Relaxed surfaces of RuSi (P213)

Miller indices refer to the conventional cell with roughly a = 4.7 Å. A slab's termination, or an adsorbate's site, needn't be the most stable one. Unless it was free, the lattice is the bulk crystal's, which may come from another functional.

A (100) slab with Si2 beyond the crystal's formula (18 Ru and 20 Si atoms), relaxed in r2SCAN:
38
Lattice="4.7052 0 0 0 9.4105 0 0 0 24.9666" pbc="T T F"
Ru 2.843 5.198 7.484
Si 1.881 7.41 7.49
Si 1.882 3.062 7.586
Si 0.451 5.133 8.081
Si 0.24 0.472 8.276
Ru 4.269 2.798 8.292
Ru 4.177 7.667 8.344
Ru 1.793 1.742 9.616
Si 2.809 4.24 9.698
Ru 1.775 6.529 9.686
Si 2.738 8.974 9.692
Si 4.253 1.939 10.52
Si 4.244 6.655 10.541
Ru 0.573 4.143 10.689
Ru 0.548 8.848 10.731
Ru 2.914 0.547 11.921
Ru 2.929 5.234 11.927
Si 1.937 2.752 12.04
Si 1.936 7.463 12.084
Si 0.4 0.416 12.906
Si 0.43 5.096 12.9
Ru 4.148 2.888 13.033
Ru 4.124 7.597 13.051
Ru 1.803 1.797 14.242
Ru 1.78 6.488 14.269
Si 2.808 4.285 14.435
Si 2.809 9.015 14.437
Si 4.315 1.92 15.278
Ru 0.557 4.096 15.34
Si 4.254 6.59 15.264
Ru 0.578 8.882 15.289
Ru 2.879 0.613 16.631
Si 2.108 2.829 16.687
Ru 2.787 5.151 16.665
Si 1.9 7.484 16.891
Si 0.469 5.41 17.375
Si 0.469 0.349 17.485
Ru 4.213 7.546 17.483

A (100) slab with Si2 beyond the crystal's formula (18 Ru and 20 Si atoms), relaxed in r2SCAN:
38
Lattice="6.6542 0 0 0 6.6542 0 0 0 24.9666" pbc="T T F"
Ru 4.965 5.646 7.485
Si 2.755 6.578 7.5
Si 5.789 3.467 7.594
Si 6.616 0.537 8.158
Si 3.308 3.954 8.204
Ru 4.189 1.702 8.332
Ru 1.031 5.001 8.29
Ru 0.021 2.463 9.567
Si 2.258 1.649 9.673
Si 5.614 4.985 9.711
Ru 3.287 5.882 9.723
Si 4.947 1.07 10.539
Si 1.621 4.35 10.502
Ru 4.143 3.338 10.711
Ru 0.779 6.635 10.7
Ru 1.674 2.445 11.904
Ru 5.01 5.784 11.934
Si 2.739 0.018 12.082
Si 6.073 3.305 12.07
Si 6.65 0.588 12.887
Si 3.334 3.907 12.892
Ru 0.866 4.962 13.023
Ru 4.212 1.661 13.071
Ru 0.025 2.544 14.267
Ru 3.31 5.839 14.253
Si 5.581 5.028 14.421
Si 2.306 1.711 14.473
Ru 0.773 0.036 15.241
Si 5.006 1.072 15.299
Si 1.67 4.363 15.251
Ru 4.191 3.307 15.402
Ru 4.951 5.793 16.629
Ru 1.652 2.293 16.682
Si 2.699 0.018 16.762
Si 6.116 3.364 16.81
Si 3.185 4.196 17.371
Si 0.073 0.569 17.464
Ru 1.005 5.015 17.479

A (100) slab with Si2 beyond the crystal's formula (12 Ru and 14 Si atoms), relaxed in r2SCAN:
26
Lattice="4.7052 0 0 0 4.7052 0 0 0 29.3593" pbc="T T F"
Si 1.819 1.927 7.4
Si 4.196 0.237 8.102
Ru 1.801 4.246 8.133
Ru 2.978 1.811 9.437
Si 0.478 2.781 9.576
Si 2.774 4.289 10.366
Ru 0.566 0.555 10.557
Ru 4.149 2.916 11.766
Si 1.95 1.941 11.918
Si 4.301 0.407 12.745
Ru 1.799 4.137 12.898
Ru 2.929 1.785 14.114
Si 0.422 2.765 14.265
Si 2.775 4.293 15.094
Ru 0.576 0.568 15.245
Ru 4.152 2.921 16.462
Si 1.949 1.946 16.614
Si 4.302 0.412 17.441
Ru 1.796 4.141 17.593
Ru 2.919 1.797 18.803
Si 0.421 2.769 18.994
Si 2.831 4.277 19.783
Ru 0.625 0.542 19.923
Ru 4.154 2.812 21.226
Si 1.843 2.115 21.257
Si 4.172 0.425 21.959

A (100) slab (8 Ru and 8 Si atoms), relaxed in RPBE:
16
Lattice="4.7581 0 0 0 4.7581 0 0 0 22.7103" pbc="T T F"
Ru 2.84 2 7.419
Si 0.482 2.754 7.468
Si 2.851 4.368 8.131
Ru 0.551 0.452 8.366
Si 1.942 1.954 9.689
Ru 4.22 2.934 9.68
Si 4.354 0.416 10.589
Ru 1.832 4.156 10.753
Ru 2.926 1.777 11.957
Si 0.404 2.795 12.122
Ru 0.538 0.555 13.031
Si 2.816 4.333 13.022
Ru 4.207 2.831 14.344
Si 1.907 1.989 14.58
Si 4.276 0.375 15.242
Ru 1.918 4.379 15.291

A (100) slab with C added as an adsorbate (1 C, 16 Ru and 16 Si atoms), relaxed in RPBE with the first 18 atoms held:
33
Lattice="4.7581 4.7581 0 -4.7581 4.7581 0 0 0 22.7103" pbc="T T F"
Ru -1.918 2 6.169
Si 0.482 2.754 6.218
Ru -1.918 6.758 6.169
Si 0.482 7.512 6.218
Si -1.907 4.368 6.881
Si 2.851 4.368 6.881
Ru -4.207 5.211 7.116
Ru 0.551 5.211 7.116
Si 1.942 1.954 8.439
Ru -0.538 2.934 8.43
Si 1.942 6.712 8.439
Ru -0.538 7.693 8.43
Si -0.404 0.416 9.339
Si -0.404 5.174 9.339
Ru -2.926 4.156 9.503
Ru 1.832 4.156 9.503
Ru -1.832 6.535 10.707
Ru 2.926 6.535 10.707
Si 0.383 2.789 10.844
Si 0.425 7.522 10.877
Si -1.929 4.315 11.74
Si 2.841 4.341 11.756
Ru -4.225 5.278 11.762
Ru 0.555 5.296 11.829
Ru -0.537 2.811 13.097
Ru -0.569 7.577 13.126
Si 1.789 2.089 13.157
Si 1.908 6.71 13.409
Ru -2.868 4.366 14.012
Si 4.282 5.161 13.984
Ru 1.988 4.342 14.08
Si -0.269 4.954 14.158
C -1.679 6.107 14.269

A (100) slab with C added as an adsorbate (1 C, 16 Ru and 16 Si atoms), relaxed in RPBE with the first 18 atoms held:
33
Lattice="4.7581 4.7581 0 -4.7581 4.7581 0 0 0 22.7103" pbc="T T F"
Ru -1.918 2 6.169
Si 0.482 2.754 6.218
Ru -1.918 6.758 6.169
Si 0.482 7.512 6.218
Si -1.907 4.368 6.881
Si 2.851 4.368 6.881
Ru -4.207 5.211 7.116
Ru 0.551 5.211 7.116
Si 1.942 1.954 8.439
Ru -0.538 2.934 8.43
Si 1.942 6.712 8.439
Ru -0.538 7.693 8.43
Si -0.404 0.416 9.339
Si -0.404 5.174 9.339
Ru -2.926 4.156 9.503
Ru 1.832 4.156 9.503
Ru -1.832 6.535 10.707
Ru 2.926 6.535 10.707
Si 0.411 2.782 10.846
Si 0.424 7.523 10.843
Si 2.816 4.303 11.711
Ru 0.532 0.547 11.763
Si -1.94 4.333 11.758
Ru 0.511 5.276 11.85
Ru -0.506 2.813 13.078
Ru -0.467 7.586 13.074
Si 2.105 6.726 13.229
Si -2.785 6.66 13.342
Ru -2.948 4.311 14.015
Ru 1.965 4.26 13.964
Si 4.238 5.155 13.976
C 0.607 5.99 14.017
Si -0.717 4.815 14.318

A (100) slab with C added as an adsorbate (1 C, 16 Ru and 16 Si atoms), relaxed in RPBE with the first 18 atoms held:
33
Lattice="4.7581 4.7581 0 -4.7581 4.7581 0 0 0 22.7103" pbc="T T F"
Ru -1.918 2 6.169
Si 0.482 2.754 6.218
Ru -1.918 6.758 6.169
Si 0.482 7.512 6.218
Si -1.907 4.368 6.881
Si 2.851 4.368 6.881
Ru -4.207 5.211 7.116
Ru 0.551 5.211 7.116
Si 1.942 1.954 8.439
Ru -0.538 2.934 8.43
Si 1.942 6.712 8.439
Ru -0.538 7.693 8.43
Si -0.404 0.416 9.339
Si -0.404 5.174 9.339
Ru -2.926 4.156 9.503
Ru 1.832 4.156 9.503
Ru -1.832 6.535 10.707
Ru 2.926 6.535 10.707
Si 0.419 2.8 10.89
Si 0.402 7.553 10.893
Si 2.862 4.284 11.66
Ru 0.515 0.547 11.754
Si -1.96 4.303 11.762
Ru 0.603 5.336 11.872
Ru -0.505 2.834 13.101
Ru -0.641 7.601 13.126
Si 1.868 1.924 13.439
Si 1.978 6.722 13.367
Si -0.722 5.204 13.938
Ru -2.942 4.297 14.022
Si 4.227 5.163 13.963
Ru 1.784 4.339 14.297
C 1.56 4.636 15.927

A (201) slab (16 Ru and 16 Si atoms), relaxed in RPBE:
32
Lattice="4.7581 0 0 0 10.6395 0 0 0 21.4955" pbc="T T F"
Si 2.888 3.74 7.321
Ru 1.821 8.955 7.402
Si 1.858 0.772 7.547
Ru 2.909 6.173 7.565
Si 4.317 9.776 7.631
Ru 4.159 1.672 7.849
Ru 0.519 4.428 7.818
Si 0.495 6.899 7.771
Ru 1.838 2.385 9.375
Si 2.782 7.908 9.373
Si 1.982 5.174 9.591
Ru 2.912 10.361 9.558
Si 4.331 3.293 9.67
Si 0.395 0.562 10
Ru 4.287 6.098 9.964
Ru 0.569 8.769 10.01
Si 2.774 1.566 11.495
Ru 2.948 3.998 11.486
Ru 1.908 6.669 11.532
Si 1.952 9.474 11.826
Ru 0.533 2.406 11.938
Si 4.361 7.593 11.905
Si 0.403 4.86 12.123
Ru 4.217 10.382 12.121
Ru 1.78 0.456 13.647
Si 2.874 5.868 13.725
Ru 2.898 8.339 13.677
Si 4.237 1.356 13.949
Si 1.938 2.992 13.865
Ru 0.53 6.594 13.93
Ru 4.2 3.813 14.093
Si 0.509 9.028 14.174

A (201) slab with C added as an adsorbate (1 C, 32 Ru and 32 Si atoms), relaxed in RPBE with the first 32 atoms held:
65
Lattice="9.5163 0 0 0 10.6395 0 0 0 21.4955" pbc="T T F"
Si 2.888 3.74 6.071
Si 7.646 3.74 6.071
Ru 1.821 8.955 6.152
Ru 6.579 8.955 6.152
Si 1.858 0.772 6.297
Si 6.616 0.772 6.297
Ru 2.909 6.173 6.315
Ru 7.667 6.173 6.315
Si 4.317 9.776 6.381
Si 9.075 9.776 6.381
Si 0.495 6.899 6.521
Si 5.253 6.899 6.521
Ru 4.159 1.672 6.599
Ru 8.918 1.672 6.599
Ru 0.519 4.428 6.568
Ru 5.277 4.428 6.568
Ru 1.838 2.385 8.125
Ru 6.596 2.385 8.125
Si 2.782 7.908 8.123
Si 7.54 7.908 8.123
Si 1.982 5.174 8.341
Si 6.74 5.174 8.341
Ru 2.912 10.361 8.308
Ru 7.67 10.361 8.308
Si 4.331 3.293 8.42
Si 9.089 3.293 8.42
Ru 4.287 6.098 8.714
Ru 9.045 6.098 8.714
Si 0.395 0.562 8.75
Si 5.153 0.562 8.75
Ru 0.569 8.769 8.76
Ru 5.327 8.769 8.76
Si 2.784 1.559 10.236
Si 7.533 1.558 10.241
Ru 7.686 3.992 10.242
Ru 2.951 4.005 10.251
Ru 1.878 6.669 10.328
Ru 6.67 6.676 10.266
Si 9.128 7.613 10.626
Si 6.732 9.436 10.575
Si 1.938 9.48 10.595
Ru 0.544 2.417 10.697
Ru 5.291 2.373 10.681
Si 4.362 7.599 10.663
Si 0.385 4.844 10.766
Si 5.193 4.843 10.866
Ru 4.206 10.362 10.872
Ru 8.989 10.397 10.869
Ru 6.558 0.404 12.389
Ru 1.805 0.503 12.419
Si 7.594 5.849 12.434
Si 2.95 5.856 12.45
Ru 7.751 8.306 12.417
Ru 2.882 8.339 12.45
Si 2.027 3.011 12.597
Si 4.26 1.325 12.717
Si 8.996 1.366 12.711
Si 6.677 2.938 12.65
Ru 5.316 6.606 12.691
Ru 8.998 3.878 12.826
Ru 0.554 6.44 12.782
Ru 4.295 3.803 12.857
Si 5.261 9.021 12.944
Si 0.537 9.044 12.959
C 1.224 4.733 13.398

A (201) slab with C added as an adsorbate (1 C, 32 Ru and 32 Si atoms), relaxed in RPBE with the first 32 atoms held:
65
Lattice="9.5163 0 0 0 10.6395 0 0 0 21.4955" pbc="T T F"
Si 2.888 3.74 6.071
Si 7.646 3.74 6.071
Ru 1.821 8.955 6.152
Ru 6.579 8.955 6.152
Si 1.858 0.772 6.297
Si 6.616 0.772 6.297
Ru 2.909 6.173 6.315
Ru 7.667 6.173 6.315
Si 4.317 9.776 6.381
Si 9.075 9.776 6.381
Si 0.495 6.899 6.521
Si 5.253 6.899 6.521
Ru 4.159 1.672 6.599
Ru 8.918 1.672 6.599
Ru 0.519 4.428 6.568
Ru 5.277 4.428 6.568
Ru 1.838 2.385 8.125
Ru 6.596 2.385 8.125
Si 2.782 7.908 8.123
Si 7.54 7.908 8.123
Si 1.982 5.174 8.341
Si 6.74 5.174 8.341
Ru 2.912 10.361 8.308
Ru 7.67 10.361 8.308
Si 4.331 3.293 8.42
Si 9.089 3.293 8.42
Ru 4.287 6.098 8.714
Ru 9.045 6.098 8.714
Si 0.395 0.562 8.75
Si 5.153 0.562 8.75
Ru 0.569 8.769 8.76
Ru 5.327 8.769 8.76
Si 7.55 1.557 10.236
Ru 7.711 3.994 10.239
Si 2.791 1.57 10.252
Ru 2.954 4 10.255
Ru 1.9 6.673 10.253
Ru 6.619 6.659 10.324
Si 4.367 7.607 10.623
Si 1.969 9.455 10.577
Si 6.705 9.456 10.591
Ru 0.549 2.382 10.689
Ru 5.313 2.388 10.71
Si 9.105 7.591 10.663
Si 5.181 4.827 10.837
Si 0.41 4.851 10.865
Ru 4.224 10.388 10.869
Ru 8.976 10.368 10.873
Ru 1.804 0.418 12.407
Ru 6.553 0.433 12.417
Si 2.809 5.838 12.395
Ru 2.971 8.296 12.407
Si 7.684 5.868 12.51
Ru 7.654 8.339 12.452
Si 6.758 2.932 12.612
Si 4.254 1.336 12.729
Si 9.035 1.329 12.71
Si 1.914 2.963 12.653
Ru 0.548 6.606 12.684
Ru 8.983 3.802 12.829
Ru 4.233 3.864 12.882
Ru 5.333 6.531 12.879
Si 0.521 9.019 12.933
Si 5.291 9.05 13.009
C 5.049 5.166 14.023
